Relaxed structures from a DFT study of these cases:
- a (111) superlattice of perovskite SrTiO3 and CaTiO3; 2 and 2 cation planes in turn, stress-free
- perovskite CaTiO3; stress-free

They can include metastable forms, forms that only their symmetry keeps from distorting, and reference structures, such as a clean host or a free molecule. Many lattices were held, and may come from another functional. Learned potentials proposed many of the starting structures, and made any amorphous part.

A crystal, started in the perovskite structure (4 Ca, 24 O, 4 Sr and 8 Ti atoms), loosely relaxed in PBEsol with the lattice free:
40
Lattice="3.8593 -3.8594 0 3.8625 3.8625 7.7226 -3.859 -3.8592 7.7192" pbc="T T T"
O 2.1 -3.818 1.719
Ti 1.854 -1.965 1.786
O 0.001 -2.033 2.031
O 1.809 0.06 2.048
Sr 3.808 -3.87 3.739
Ca 3.739 -0.08 3.671
O 2.118 -2.009 3.811
O 2.22 0.063 5.501
Ti 1.855 -5.824 5.645
O -1.759 -3.818 5.578
O 0.02 -1.701 5.6
Ti 1.887 -1.933 5.677
Ti 5.742 -1.937 5.673
O 0.001 -5.892 5.891
O 1.809 -3.799 5.908
O 3.883 -2.11 6.01
O 5.542 0.046 5.99
Ca 3.739 -3.939 7.53
Ca 3.735 -0.084 7.526
Sr -0.051 -3.87 7.599
O -1.741 -2.009 7.67
O 1.71 -1.601 7.674
O 2.2 1.724 7.656
O 3.865 -1.618 9.333
O 2.22 -3.796 9.361
Ti 1.887 -5.792 9.537
O 0.02 -5.56 9.46
Ti 5.711 -1.968 9.502
Ti 1.883 -1.937 9.533
O 0.024 -2.11 9.869
O 1.683 0.046 9.85
Ca 3.735 -3.943 11.386
O 1.71 -5.46 11.533
O 2.2 -2.136 11.516
O 5.649 -1.717 11.515
Sr 3.807 -0.013 11.457
O 0.006 -1.618 13.193
Ti 1.852 -1.967 13.362
Sr 3.807 -3.872 15.317
O 1.79 -1.717 15.374

A crystal, started in the perovskite structure (CaSrTi2O6), loosely relaxed in PBEsol with the lattice free:
{"group": "Pc", "cell": {"a": 9.42, "b": 5.463, "c": 9.42, "beta": 109.43}, "sites": [["Ca", "2a", 0.501, 0.2158, 0.995], ["Ca", "2a", 0.7621, 0.2812, 0.7543], ["O", "2a", 0.0038, 0.4799, 0.2761], ["O", "2a", 0.0308, 0.2501, 0.0267], ["O", "2a", 0.2331, 0.2511, 0.7308], ["O", "2a", 0.262, 0.0201, 0.4827], ["O", "2a", 0.2899, 0.4765, 0.0042], ["O", "2a", 0.4807, 0.0284, 0.2605], ["O", "2a", 0.5066, 0.4669, 0.791], ["O", "2a", 0.5438, 0.2286, 0.5413], ["O", "2a", 0.7209, 0.2691, 0.2174], ["O", "2a", 0.758, 0.0359, 0.9666], ["O", "2a", 0.7841, 0.4673, 0.5015], ["O", "2a", 0.9759, 0.024, 0.7534], ["Sr", "2a", 0.0068, 0.2309, 0.5002], ["Sr", "2a", 0.2563, 0.2676, 0.252], ["Ti", "2a", 0.1297, 0.25, 0.8734], ["Ti", "2a", 0.3873, 0.252, 0.6273], ["Ti", "2a", 0.6299, 0.2511, 0.3732], ["Ti", "2a", 0.8755, 0.251, 0.1195]]}

A crystal, started in the perovskite structure (4 Ca, 24 O, 4 Sr and 8 Ti atoms), relaxed in PBEsol with the lattice free:
40
Lattice="3.8473 -3.8457 0.0007 3.8688 3.8659 7.6881 -3.8568 -3.8567 7.6774" pbc="T T T"
Ti 1.868 -1.936 1.94
O -0.044 -2.051 2.091
O 1.792 0.02 2.164
Sr 3.746 -3.912 3.847
O 1.741 -5.531 3.859
O 2.093 -2.049 3.894
Ca 3.65 -0.106 3.89
O -0.035 -2.11 5.607
O 1.711 0.039 5.562
Ti 1.855 -5.789 5.773
Ti 1.859 -1.924 5.827
Ti 5.718 -1.918 5.786
O -0.02 -5.557 5.974
O 2.13 -3.807 6.046
O 5.962 0.016 6.028
O 3.826 -1.672 6.085
Sr 0.012 -7.643 7.727
Sr 0.028 -3.811 7.735
Ca 3.892 -3.695 7.685
O -1.798 -2.13 7.724
O 1.563 -1.657 7.74
Ca 3.954 0.116 7.683
O 2.136 1.635 7.708
O 5.582 2.103 7.699
O 3.82 -1.639 9.296
O 2.191 -3.826 9.36
O 5.881 0.036 9.435
O -0.011 -5.619 9.495
Ti 1.901 -5.759 9.636
Ti 1.878 -1.934 9.629
Ti 5.69 -1.942 9.612
O 1.621 0.024 9.917
O -0.002 -2.164 9.981
O 2.258 -2.146 11.535
Sr 3.739 -0.023 11.524
O 1.677 -5.433 11.566
Ca -0.129 -0.168 11.564
O -0.008 -2.135 13.182
O 1.678 0.009 13.223
Ti 1.893 -1.953 13.416

A crystal, started in the perovskite structure (4 Ca, 24 O, 4 Sr and 8 Ti atoms), relaxed in r2SCAN+rVV10 with the lattice free:
40
Lattice="3.8543 -3.8539 0.0007 3.867 3.8652 7.7015 -3.8573 -3.8583 7.6932" pbc="T T T"
Ti 1.884 -1.928 1.95
O 1.793 0.012 2.151
O 1.741 -5.566 3.865
Sr 3.763 -3.904 3.855
O 2.075 -2.052 3.897
Ca 3.682 -0.094 3.901
O -0.041 -2.105 5.625
O 1.714 0.03 5.581
Ti 1.88 -5.784 5.795
Ti 1.874 -1.909 5.843
Ti 5.742 -1.919 5.802
O -0.022 -5.586 5.976
O 2.115 -3.822 6.042
O 5.948 0.002 6.027
O 3.821 -1.694 6.082
Sr 0.015 -7.656 7.744
Ca 3.896 -3.709 7.703
O -1.805 -2.122 7.737
O 1.573 -1.671 7.75
Ca 3.953 0.109 7.701
O 2.12 1.639 7.719
O 5.586 2.083 7.712
Sr 0.027 -3.819 7.751
O 3.814 -1.662 9.32
O 2.181 -3.84 9.387
O -0.013 -5.639 9.521
O 5.868 0.021 9.46
Ti 1.891 -1.925 9.65
Ti 5.708 -1.941 9.634
Ti 1.923 -5.758 9.661
O 3.817 1.812 9.783
O 1.621 0.014 9.919
O -0.009 -2.165 9.985
Sr 3.759 -0.018 11.549
O 1.683 -5.465 11.585
O 2.235 -2.155 11.555
Ca -0.112 -0.141 11.593
O -0.015 -2.135 13.219
O 1.686 -0.003 13.261
Ti 1.906 -1.943 13.451

A crystal, started in the perovskite structure (CaSrTi2O6), relaxed in LDA with the lattice free:
{"group": "P-1", "cell": {"a": 5.385, "b": 9.327, "c": 9.347, "alpha": 70.81, "beta": 89.98, "gamma": 90.0}, "sites": [["Ca", "2i", 0.0104, 0.1441, 0.1087], ["Ca", "2i", 0.4939, 0.3957, 0.858], ["O", "2i", 0.0502, 0.1312, 0.6206], ["O", "2i", 0.0731, 0.631, 0.1174], ["O", "2i", 0.211, 0.9135, 0.124], ["O", "2i", 0.2203, 0.125, 0.3403], ["O", "2i", 0.2208, 0.6221, 0.8467], ["O", "2i", 0.2354, 0.3966, 0.6318], ["O", "2i", 0.2658, 0.6442, 0.3734], ["O", "2i", 0.2768, 0.8776, 0.5978], ["O", "2i", 0.2826, 0.3706, 0.0901], ["O", "2i", 0.2873, 0.1649, 0.8823], ["O", "2i", 0.4198, 0.8841, 0.8692], ["O", "2i", 0.4559, 0.376, 0.3711], ["Sr", "2i", 0.0003, 0.6323, 0.6144], ["Sr", "2i", 0.4942, 0.8807, 0.3649], ["Ti", "1b", 0, 0, 0.5], ["Ti", "1c", 0, 0.5, 0], ["Ti", "1d", 0.5, 0, 0], ["Ti", "1h", 0.5, 0.5, 0.5], ["Ti", "2i", 0.0023, 0.2469, 0.7554], ["Ti", "2i", 0.496, 0.7534, 0.7534]]}
